Relaxed structures: amorphous Al0.9La0.1O0.91N0.39 on GaN

The learned potential PET-MAD made the insulator by melting and quenching. DFT then relaxed each cell, the stacks only partly.

A periodic stack with two interfaces, and hydrogen caps where the channel is cut (Al54Ga120H18La6N146O60), relaxed in r2SCAN:
404
Lattice="9.5674 5.5237 0 -9.5674 5.5237 0 0 0 47.8268" pbc="T T T"
Ga -4.738 2.764 0.027
Ga 1.688 2.778 0.041
Ga -6.314 5.556 0.028
Ga -3.189 5.507 0.074
Ga 6.385 5.542 0.118
Ga -4.717 8.3 0.064
Ga 0.015 0.009 0.201
N 0.044 1.859 0.594
N -7.946 4.603 0.611
N -1.587 4.585 0.633
N 0.053 7.315 0.589
N 3.213 7.36 0.636
N -1.557 10.088 0.599
N -3.102 1.844 0.703
N -4.779 4.625 0.72
N 1.639 4.606 0.659
N 4.798 4.619 0.688
N -6.323 7.366 0.699
N -3.106 7.366 0.668
Ga -3.178 1.85 2.613
Ga 0.001 1.862 2.601
Ga -7.956 4.596 2.61
Ga -4.783 4.604 2.624
Ga -1.594 4.6 2.589
Ga 1.608 4.613 2.585
Ga 4.77 4.608 2.605
Ga -6.369 7.365 2.619
Ga -3.181 7.365 2.604
Ga 0.008 7.353 2.569
Ga 3.194 7.355 2.575
Ga -1.602 10.113 2.613
N 0 0 3.237
N -4.784 2.762 3.237
N -1.595 2.762 3.237
N 1.595 2.762 3.237
N 4.784 2.762 3.237
N -6.378 5.524 3.237
N -3.189 5.524 3.237
N 0 5.524 3.237
N 3.189 5.524 3.237
N 6.378 5.524 3.237
N -1.595 8.286 3.237
N 1.595 8.286 3.237
Ga 0 0 5.194
Ga -4.784 2.762 5.194
Ga -1.595 2.762 5.194
Ga 1.595 2.762 5.194
Ga 4.784 2.762 5.194
Ga -6.378 5.524 5.194
Ga -3.189 5.524 5.194
Ga 0 5.524 5.194
Ga 3.189 5.524 5.194
Ga 6.378 5.524 5.194
Ga -1.595 8.286 5.194
Ga 1.595 8.286 5.194
N -3.189 1.841 5.835
N 0 1.841 5.835
N 3.189 1.841 5.835
N -7.973 4.603 5.835
N -4.784 4.603 5.835
N -1.595 4.603 5.835
N 1.595 4.603 5.835
N 4.784 4.603 5.835
N 7.973 4.603 5.835
N -3.189 7.365 5.835
N 0 7.365 5.835
N 3.189 7.365 5.835
Ga -3.189 1.841 7.792
Ga 0 1.841 7.792
Ga 3.189 1.841 7.792
Ga -7.973 4.603 7.792
Ga -4.784 4.603 7.792
Ga -1.595 4.603 7.792
Ga 1.595 4.603 7.792
Ga 4.784 4.603 7.792
Ga 7.973 4.603 7.792
Ga -3.189 7.365 7.792
Ga 0 7.365 7.792
Ga 3.189 7.365 7.792
N 0 0 8.432
N -4.784 2.762 8.432
N -1.595 2.762 8.432
N 1.595 2.762 8.432
N 4.784 2.762 8.432
N -6.378 5.524 8.432
N -3.189 5.524 8.432
N 0 5.524 8.432
N 3.189 5.524 8.432
N 6.378 5.524 8.432
N -1.595 8.286 8.432
N 1.595 8.286 8.432
Ga 0 0 10.389
Ga -4.784 2.762 10.389
Ga -1.595 2.762 10.389
Ga 1.595 2.762 10.389
Ga 4.784 2.762 10.389
Ga -6.378 5.524 10.389
Ga -3.189 5.524 10.389
Ga 0 5.524 10.389
Ga 3.189 5.524 10.389
Ga 6.378 5.524 10.389
Ga -1.595 8.286 10.389
Ga 1.595 8.286 10.389
N -3.189 1.841 11.029
N 0 1.841 11.029
N 3.189 1.841 11.029
N -7.973 4.603 11.029
N -4.784 4.603 11.029
N -1.595 4.603 11.029
N 1.595 4.603 11.029
N 4.784 4.603 11.029
N 7.973 4.603 11.029
N -3.189 7.365 11.029
N 0 7.365 11.029
N 3.189 7.365 11.029
H -3.189 1.841 12.049
H 0 1.841 12.049
H 3.189 1.841 12.049
H -7.973 4.603 12.049
H -1.595 4.603 12.049
H 4.784 4.603 12.049
H -3.189 7.365 12.049
H 0 7.365 12.049
H 3.189 7.365 12.049
H -3.189 1.841 16.009
H 0 1.841 16.009
H 3.189 1.841 16.009
H -7.973 4.603 16.009
H -1.595 4.603 16.009
H 4.784 4.603 16.009
H -3.189 7.365 16.009
H 0 7.365 16.009
H 3.189 7.365 16.009
N -3.189 1.841 17.029
N 0 1.841 17.029
N 3.189 1.841 17.029
N -7.973 4.603 17.029
N -4.784 4.603 17.029
N -1.595 4.603 17.029
N 1.595 4.603 17.029
N 4.784 4.603 17.029
N 7.973 4.603 17.029
N -3.189 7.365 17.029
N 0 7.365 17.029
N 3.189 7.365 17.029
Ga 0 0 17.669
Ga -4.784 2.762 17.669
Ga -1.595 2.762 17.669
Ga 1.595 2.762 17.669
Ga 4.784 2.762 17.669
Ga -6.378 5.524 17.669
Ga -3.189 5.524 17.669
Ga 0 5.524 17.669
Ga 3.189 5.524 17.669
Ga 6.378 5.524 17.669
Ga -1.595 8.286 17.669
Ga 1.595 8.286 17.669
N 0 0 19.626
N -4.784 2.762 19.626
N -1.595 2.762 19.626
N 1.595 2.762 19.626
N 4.784 2.762 19.626
N -6.378 5.524 19.626
N -3.189 5.524 19.626
N 0 5.524 19.626
N 3.189 5.524 19.626
N 6.378 5.524 19.626
N -1.595 8.286 19.626
N 1.595 8.286 19.626
Ga -3.189 1.841 20.266
Ga 0 1.841 20.266
Ga 3.189 1.841 20.266
Ga -7.973 4.603 20.266
Ga -4.784 4.603 20.266
Ga -1.595 4.603 20.266
Ga 1.595 4.603 20.266
Ga 4.784 4.603 20.266
Ga 7.973 4.603 20.266
Ga -3.189 7.365 20.266
Ga 0 7.365 20.266
Ga 3.189 7.365 20.266
N -3.189 1.841 22.223
N 0 1.841 22.223
N 3.189 1.841 22.223
N -7.973 4.603 22.223
N -4.784 4.603 22.223
N -1.595 4.603 22.223
N 1.595 4.603 22.223
N 4.784 4.603 22.223
N 7.973 4.603 22.223
N -3.189 7.365 22.223
N 0 7.365 22.223
N 3.189 7.365 22.223
Ga 0 0 22.863
Ga -4.784 2.762 22.863
Ga -1.595 2.762 22.863
Ga 1.595 2.762 22.863
Ga 4.784 2.762 22.863
Ga -6.378 5.524 22.863
Ga -3.189 5.524 22.863
Ga 0 5.524 22.863
Ga 3.189 5.524 22.863
Ga 6.378 5.524 22.863
Ga -1.595 8.286 22.863
Ga 1.595 8.286 22.863
N 0 0 24.82
N -4.784 2.762 24.82
N -1.595 2.762 24.82
N 1.595 2.762 24.82
N 4.784 2.762 24.82
N -6.378 5.524 24.82
N -3.189 5.524 24.82
N 0 5.524 24.82
N 3.189 5.524 24.82
N 6.378 5.524 24.82
N -1.595 8.286 24.82
N 1.595 8.286 24.82
Ga 4.788 4.595 25.441
Ga -0.001 1.837 25.455
Ga 3.184 1.85 25.456
Ga -4.793 4.612 25.471
Ga -1.604 4.6 25.464
Ga 1.579 4.605 25.458
Ga 7.97 4.601 25.465
Ga -3.192 7.369 25.474
Ga 0.002 7.366 25.498
Ga 3.179 7.371 25.463
Ga 6.381 7.362 25.452
Ga 1.589 10.128 25.476
N -0.03 1.824 27.384
N 3.131 1.876 27.378
N -4.857 4.64 27.44
N -1.677 4.586 27.399
N 1.526 4.632 27.392
N 4.765 4.578 27.355
N 7.938 4.59 27.4
N -3.215 7.362 27.429
N 3.15 7.374 27.418
N 6.36 7.356 27.38
N 1.562 10.133 27.427
N -0.007 7.383 27.46
Ga 3.155 5.504 27.921
Ga -1.62 2.744 28.008
Ga -4.798 2.77 28.027
Ga 1.524 2.794 28.04
Ga -3.25 5.528 28.028
Ga 6.337 5.51 28.026
Ga -6.458 5.588 28.048
Ga 4.726 2.739 28.084
Ga -0.067 5.53 28.141
Ga 9.514 5.513 28.075
Ga -1.617 8.287 28.085
Ga 1.588 8.307 28.112
O 3.398 5.32 29.768
O -1.448 2.546 29.899
N -0.459 5.367 29.941
O -6.643 5.943 29.907
N 4.798 8.174 29.884
N 4.667 2.71 30.013
N 1.448 2.884 29.965
N 6.313 5.476 29.973
N 9.466 5.491 30.014
O -3.459 5.626 30.023
O 1.579 8.578 30.028
N -1.665 8.279 30.053
Al 4.726 6.389 30.443
Al 3.091 3.677 30.452
Al 6.238 3.653 30.493
Al 1.367 1.066 30.578
Al -0.171 3.704 30.616
Al -1.744 6.428 30.594
Al 7.876 6.396 30.624
Al -0.053 9.226 30.66
Al -3.814 3.93 30.886
Al -5.172 6.304 30.983
Al 3.188 8.577 31.093
O -5.356 4.472 31.583
O 3.821 6.924 31.827
O -2.618 4.041 32.071
O 1.216 1.197 32.25
O 3.111 3.862 32.213
O 7.643 6.585 32.272
O -3.404 9.076 32.26
O 0 3.943 32.413
O -1.636 6.597 32.393
O -0.403 9.181 32.471
O 2.182 8.571 32.605
N -5.045 6.789 32.725
Al -1.936 8.301 32.917
Al 4.536 3.014 32.953
Al -1.466 4.862 33.012
Al 1.605 4.14 33.198
Al 2.79 6.951 33.231
O 1.54 5.808 33.553
Al 1.013 9.348 33.61
Al 1.02 1.288 33.936
Al 7.586 6.658 33.954
O -7.803 5.241 34.412
La -5.425 5.274 34.368
O 1.773 2.864 34.469
O 6.275 5.583 34.546
O -2.312 8.415 34.603
O -2.913 2.467 34.741
O 4.454 3.52 34.651
O -1.75 4.954 34.746
O -0.467 1.005 34.764
N 3.631 7.309 34.756
O 0.859 8.394 35.058
Al 6.057 4.005 35.234
Al 5.278 6.909 35.224
Al 3.08 3.002 35.745
Al -2.602 3.833 35.777
La -0.884 6.967 35.935
Al 2.224 7.494 35.867
O -4.207 4.298 36.326
O -6.04 6.904 36.286
O 1.216 6.251 36.614
O 5.902 4.201 36.945
O 2.779 8.789 36.944
La 0.86 10.342 36.948
N 5.276 6.927 37.088
N 2.971 4.072 37.225
O -0.831 8.946 37.208
O -1.926 3.289 37.347
Al -5.086 3.125 37.372
Al 4.286 5.375 37.735
O 8.158 5.929 37.673
Al -2.604 1.677 37.751
O -1.307 6.043 37.94
Al 1.63 5.17 37.971
Al -2.249 9.559 38.057
La -5.213 7.796 38.574
Al -1.399 4.435 38.662
O 2.807 6.374 38.67
O -2.955 8.001 38.714
N -5.054 3.078 39.226
N 0.369 4.304 39.176
O 4.779 4.569 39.182
O 1.633 9.42 39.21
Al -0.971 0.638 39.436
Al -1.932 6.814 39.432
Al 2.709 8.002 39.41
N 0.804 1.132 39.581
O -2.433 1.741 39.591
O 7.86 4.591 39.716
Al 1.247 2.898 39.904
N -2.59 5.143 40.007
Al -4.401 4.585 40.2
O -5.862 5.661 40.208
Al -7.658 5.297 40.257
Al 5.505 7.456 40.353
Al 4.254 4.456 40.832
N -0.965 7.624 40.89
N 2.575 3.458 41.051
Al -2.19 9.102 41.086
O 2.2 7.649 41.154
N 5.599 3.287 41.359
O -4.038 3.336 41.493
N 4.823 6.148 41.498
Al 0.618 8.343 41.602
O 0.987 10.094 41.724
La -0.522 5.395 41.814
O 7.841 4.989 42.339
O 0.64 1.603 42.644
Al 1.882 2.843 42.69
Al 6.187 5.65 42.721
Al -0.031 0.027 42.861
Al -4.432 8.289 42.982
Al -3.366 3.481 43.084
La 3.601 7.452 43.065
O 0.46 7.693 43.326
O -1.875 4.299 43.519
O 3.426 2.345 43.624
N 6.208 7.247 43.635
N 0.928 4.131 43.697
O -4.866 4.217 43.718
O -3.279 7.213 43.69
O 5.308 4.458 43.772
N 0.212 10.361 44.571
Al -0.662 3.829 44.708
Al -0.044 8.521 44.789
Al 1.753 4.493 45.272
Al -6.151 7.461 45.341
Al -3.174 1.839 45.403
Al -4.709 4.593 45.391
Al 4.892 4.624 45.441
Al -7.793 4.715 45.374
Al -3.088 7.32 45.354
N 3.252 5.379 45.81
O -1.542 2.641 45.867
N -6.295 5.622 45.893
O -1.468 8 45.875
O 1.996 2.787 46.034
O 0.117 4.918 46.03
N -4.583 8.315 46.007
O 1.472 8.554 45.961
N -4.467 2.942 46.077
O -3.381 5.685 46.05
O 6.212 5.684 46.113
Ga 3.22 5.544 47.694
Ga -1.57 2.777 47.756
Ga 0.024 5.442 47.808
Ga -1.52 8.235 47.785
Ga 1.647 8.245 47.799

A periodic stack with two interfaces, and hydrogen caps where the channel is cut (Al54Ga120H18La6N146O60), relaxed in r2SCAN:
404
Lattice="9.5674 5.5237 0 -9.5674 5.5237 0 0 0 47.7827" pbc="T T T"
Ga 1.613 2.679 0.05
Ga -6.425 5.472 0.027
Ga -3.203 5.499 0.008
Ga -1.629 2.711 0.079
Ga 3.193 5.488 0.114
Ga -0.057 5.469 0.167
N -0.008 1.782 0.585
N -4.817 4.525 0.566
N -0.016 7.337 0.6
N 3.192 7.341 0.59
N 6.344 7.296 0.614
N -1.626 4.529 0.728
N 1.585 4.546 0.665
N 4.779 4.547 0.654
N -6.368 7.318 0.668
N -3.202 7.349 0.686
N -1.614 10.09 0.653
N 1.574 10.064 0.659
Ga -0.001 1.83 2.586
Ga -4.789 4.588 2.557
Ga -1.606 4.595 2.641
Ga 1.596 4.594 2.624
Ga 4.792 4.591 2.6
Ga -6.368 7.36 2.608
Ga -3.19 7.368 2.603
Ga 0.001 7.378 2.576
Ga 3.189 7.377 2.563
Ga 6.362 7.355 2.581
Ga -1.599 10.123 2.591
Ga 1.591 10.116 2.587
N 0 0 3.237
N -4.784 2.762 3.237
N -1.595 2.762 3.237
N 1.595 2.762 3.237
N 4.784 2.762 3.237
N -6.378 5.524 3.237
N -3.189 5.524 3.237
N 0 5.524 3.237
N 3.189 5.524 3.237
N 6.378 5.524 3.237
N -1.595 8.286 3.237
N 1.595 8.286 3.237
Ga 0 0 5.194
Ga -4.784 2.762 5.194
Ga -1.595 2.762 5.194
Ga 1.595 2.762 5.194
Ga 4.784 2.762 5.194
Ga -6.378 5.524 5.194
Ga -3.189 5.524 5.194
Ga 0 5.524 5.194
Ga 3.189 5.524 5.194
Ga 6.378 5.524 5.194
Ga -1.595 8.286 5.194
Ga 1.595 8.286 5.194
N -3.189 1.841 5.835
N 0 1.841 5.835
N 3.189 1.841 5.835
N -7.973 4.603 5.835
N -4.784 4.603 5.835
N -1.595 4.603 5.835
N 1.595 4.603 5.835
N 4.784 4.603 5.835
N 7.973 4.603 5.835
N -3.189 7.365 5.835
N 0 7.365 5.835
N 3.189 7.365 5.835
Ga -3.189 1.841 7.792
Ga 0 1.841 7.792
Ga 3.189 1.841 7.792
Ga -7.973 4.603 7.792
Ga -4.784 4.603 7.792
Ga -1.595 4.603 7.792
Ga 1.595 4.603 7.792
Ga 4.784 4.603 7.792
Ga 7.973 4.603 7.792
Ga -3.189 7.365 7.792
Ga 0 7.365 7.792
Ga 3.189 7.365 7.792
N 0 0 8.432
N -4.784 2.762 8.432
N -1.595 2.762 8.432
N 1.595 2.762 8.432
N 4.784 2.762 8.432
N -6.378 5.524 8.432
N -3.189 5.524 8.432
N 0 5.524 8.432
N 3.189 5.524 8.432
N 6.378 5.524 8.432
N -1.595 8.286 8.432
N 1.595 8.286 8.432
Ga 0 0 10.389
Ga -4.784 2.762 10.389
Ga -1.595 2.762 10.389
Ga 1.595 2.762 10.389
Ga 4.784 2.762 10.389
Ga -6.378 5.524 10.389
Ga -3.189 5.524 10.389
Ga 0 5.524 10.389
Ga 3.189 5.524 10.389
Ga 6.378 5.524 10.389
Ga -1.595 8.286 10.389
Ga 1.595 8.286 10.389
N -3.189 1.841 11.029
N 0 1.841 11.029
N 3.189 1.841 11.029
N -7.973 4.603 11.029
N -4.784 4.603 11.029
N -1.595 4.603 11.029
N 1.595 4.603 11.029
N 4.784 4.603 11.029
N 7.973 4.603 11.029
N -3.189 7.365 11.029
N 0 7.365 11.029
N 3.189 7.365 11.029
H -3.189 1.841 12.049
H 0 1.841 12.049
H 3.189 1.841 12.049
H -7.973 4.603 12.049
H -1.595 4.603 12.049
H 4.784 4.603 12.049
H -3.189 7.365 12.049
H 0 7.365 12.049
H 3.189 7.365 12.049
H -3.189 1.841 16.009
H 0 1.841 16.009
H 3.189 1.841 16.009
H -7.973 4.603 16.009
H -1.595 4.603 16.009
H 4.784 4.603 16.009
H -3.189 7.365 16.009
H 0 7.365 16.009
H 3.189 7.365 16.009
N -3.189 1.841 17.029
N 0 1.841 17.029
N 3.189 1.841 17.029
N -7.973 4.603 17.029
N -4.784 4.603 17.029
N -1.595 4.603 17.029
N 1.595 4.603 17.029
N 4.784 4.603 17.029
N 7.973 4.603 17.029
N -3.189 7.365 17.029
N 0 7.365 17.029
N 3.189 7.365 17.029
Ga 0 0 17.669
Ga -4.784 2.762 17.669
Ga -1.595 2.762 17.669
Ga 1.595 2.762 17.669
Ga 4.784 2.762 17.669
Ga -6.378 5.524 17.669
Ga -3.189 5.524 17.669
Ga 0 5.524 17.669
Ga 3.189 5.524 17.669
Ga 6.378 5.524 17.669
Ga -1.595 8.286 17.669
Ga 1.595 8.286 17.669
N 0 0 19.626
N -4.784 2.762 19.626
N -1.595 2.762 19.626
N 1.595 2.762 19.626
N 4.784 2.762 19.626
N -6.378 5.524 19.626
N -3.189 5.524 19.626
N 0 5.524 19.626
N 3.189 5.524 19.626
N 6.378 5.524 19.626
N -1.595 8.286 19.626
N 1.595 8.286 19.626
Ga -3.189 1.841 20.266
Ga 0 1.841 20.266
Ga 3.189 1.841 20.266
Ga -7.973 4.603 20.266
Ga -4.784 4.603 20.266
Ga -1.595 4.603 20.266
Ga 1.595 4.603 20.266
Ga 4.784 4.603 20.266
Ga 7.973 4.603 20.266
Ga -3.189 7.365 20.266
Ga 0 7.365 20.266
Ga 3.189 7.365 20.266
N -3.189 1.841 22.223
N 0 1.841 22.223
N 3.189 1.841 22.223
N -7.973 4.603 22.223
N -4.784 4.603 22.223
N -1.595 4.603 22.223
N 1.595 4.603 22.223
N 4.784 4.603 22.223
N 7.973 4.603 22.223
N -3.189 7.365 22.223
N 0 7.365 22.223
N 3.189 7.365 22.223
Ga 0 0 22.863
Ga -4.784 2.762 22.863
Ga -1.595 2.762 22.863
Ga 1.595 2.762 22.863
Ga 4.784 2.762 22.863
Ga -6.378 5.524 22.863
Ga -3.189 5.524 22.863
Ga 0 5.524 22.863
Ga 3.189 5.524 22.863
Ga 6.378 5.524 22.863
Ga -1.595 8.286 22.863
Ga 1.595 8.286 22.863
N 0 0 24.82
N -4.784 2.762 24.82
N -1.595 2.762 24.82
N 1.595 2.762 24.82
N 4.784 2.762 24.82
N -6.378 5.524 24.82
N -3.189 5.524 24.82
N 0 5.524 24.82
N 3.189 5.524 24.82
N 6.378 5.524 24.82
N -1.595 8.286 24.82
N 1.595 8.286 24.82
Ga 0.011 1.859 25.443
Ga 3.185 1.855 25.447
Ga -7.961 4.606 25.396
Ga -4.776 4.61 25.446
Ga 7.953 4.594 25.447
Ga -3.173 1.844 25.52
Ga -1.585 4.609 25.491
Ga 1.604 4.633 25.521
Ga 4.762 4.62 25.525
Ga -3.195 7.366 25.461
Ga -0.009 7.368 25.476
Ga 3.198 7.361 25.495
N -7.925 4.66 27.302
N 0.066 1.882 27.37
N 3.174 1.906 27.377
N -1.549 4.644 27.447
N 7.933 4.609 27.384
N -4.755 4.666 27.37
N -3.211 7.39 27.382
N -0.012 7.431 27.432
N 3.22 7.441 27.449
N -3.118 1.876 27.535
N 1.622 4.727 27.497
N 4.716 4.68 27.509
Ga -9.562 5.522 27.825
Ga -6.343 5.585 27.939
Ga 4.76 2.785 28.035
Ga 1.602 8.385 27.951
Ga -1.473 2.822 28.111
Ga -4.74 2.861 28.088
Ga 1.63 2.868 28.069
Ga -3.181 5.55 28.061
Ga 6.369 5.523 28.124
Ga -1.637 8.311 28.069
Ga 0.014 5.612 28.159
Ga 3.171 5.694 28.342
O 0.072 10.846 29.631
O -0.645 2.797 29.842
O -6.487 5.71 29.798
O 1.457 8.662 29.789
O -4.694 3.176 29.862
O 1.928 3.179 29.924
O 6.262 5.057 29.911
O -3.007 5.451 29.884
O -2.019 8.015 29.897
O -4.893 8.061 29.879
N 0.021 5.791 30.123
N 2.998 6.357 30.367
Al -7.92 4.837 30.529
Al -0.278 1.192 30.626
Al -1.716 6.37 30.607
Al 2.94 1.85 30.724
Al 1.245 7.159 30.735
Al -3.516 8.913 30.676
Al 0.373 4.014 30.857
Al 4.115 7.776 31.068
O -1.728 0.997 31.519
N 1.302 0.965 31.503
Al 3.239 5.11 31.73
Al 6.325 5.604 31.674
La -4.557 5.243 31.777
O 4.852 4.477 31.891
O 3.019 9.157 31.871
O -2.409 9.349 32.112
O 1.606 4.444 32.175
N -5.737 7.242 32.335
O 0.645 8.076 32.278
O -0.888 3.625 32.352
N -1.984 6.474 32.428
N 5.541 7.35 32.365
Al -1.189 8.164 32.729
Al -2.039 2.199 32.771
O 3.097 6.236 33.187
Al 1.971 9.001 33.35
Al -1.224 5.07 33.477
La 1.467 1.806 33.616
Al 4.428 7.259 33.842
Al 1.696 5.284 33.861
O -4.517 5.541 34.079
La -4.576 7.9 34.123
O 1.118 10.394 34.057
N -1.407 1.206 34.245
O -1.061 8.754 34.425
O -2.345 3.922 34.527
O 2.726 3.996 34.489
N 0.11 5.917 34.453
O 3.258 8.446 34.517
Al -0.595 10.564 34.728
Al -2.362 2.259 35.427
Al -3.478 5.101 35.385
Al -0.828 7.192 35.445
O 5.368 7.351 35.359
O -6.5 7.21 35.677
N -2.598 6.621 35.882
Al 2.578 3.371 36.11
O 0.878 3.258 36.304
Al 4.055 8.328 36.31
N -0.272 10.794 36.498
O -4.307 4.159 36.692
La -7.634 5.683 37.047
O 2.461 8.69 36.986
N -1.904 2.537 37.23
O 3.67 4.102 37.198
N -0.485 7.828 37.237
Al -2.321 7.198 37.554
Al -1.151 0.89 37.743
Al -0.083 3.14 37.719
Al -0.737 9.578 37.8
Al -3.482 3.169 38.04
Al 1.26 7.955 37.998
O 4.643 7.595 38.059
O 0.425 1.527 38.37
Al 4.433 3.695 38.647
N 7.586 5.072 38.594
O -3.713 8.081 38.551
O 0.83 9.518 38.892
O -1.945 6.386 39.068
N 0.106 4.231 39.163
O 2.001 6.863 39.235
Al 3.861 6.772 39.432
N -3.256 3.909 39.722
O 4.804 5.187 39.661
O 3.175 3.007 39.788
Al -1.485 4.846 39.837
Al 1.619 3.804 40.052
Al 6.681 5.193 40.12
Al -2.859 7.508 40.087
Al 1.231 9.935 40.561
Al 0.813 6.468 40.746
Al -4.635 4.91 40.831
O 4.138 7.768 40.947
Al -3.575 2.631 41.114
N -6.587 4.838 41.121
O 6.766 6.64 41.119
N -2.548 9.066 41.053
N -3.856 6.488 41.227
N 1.849 5.019 41.414
O -0.099 10.822 41.432
N -0.87 5.665 41.467
N 0.849 8.237 41.542
La 4.626 2.922 41.884
Al -0.912 9.267 41.863
Al 2.837 8.526 42.139
O 0.128 2.651 42.232
O -3.689 4.048 42.253
Al 0.07 4.356 42.524
Al -2.571 5.622 42.489
Al -0.288 1.054 42.776
Al 2.759 5.414 42.932
Al -6.845 5.609 42.852
O 2.982 7.082 43.361
O -6.071 7.08 43.488
O 4.169 4.569 43.599
O -2.62 7.044 43.63
O -0.929 9.338 43.631
N -6.625 4.061 43.745
O -1.354 4.662 43.714
O -8.435 5.928 43.691
O 1.3 4.945 43.885
O 7.862 6.413 43.985
La -0.116 7.253 44.187
Al 3.294 8.154 44.793
Al -8.005 4.694 45.032
Al 8.003 4.744 45.006
Al 6.623 7.113 45.142
Al -6.356 7.3 45.213
Al 4.7 4.505 45.283
Al -3.168 7.271 45.274
Al -1.683 4.5 45.399
Al 1.575 4.482 45.522
O 4.899 7.862 45.66
N 6.313 5.373 45.795
N -4.779 8.192 45.801
N 1.687 8.354 45.758
O 1.858 2.801 45.918
O -1.813 8.397 45.891
O -0.062 10.63 45.95
O -1.926 2.82 45.984
O 3.15 5.207 46.02
N -2.914 5.641 45.997
O -6.803 5.76 46.003
O -0.014 5.054 46.105
Ga 1.584 8.249 47.623
Ga 4.791 8.209 47.638
Ga 6.365 5.44 47.741
Ga -4.778 8.225 47.762
Ga -1.627 8.257 47.767
Ga -0.007 10.953 47.773
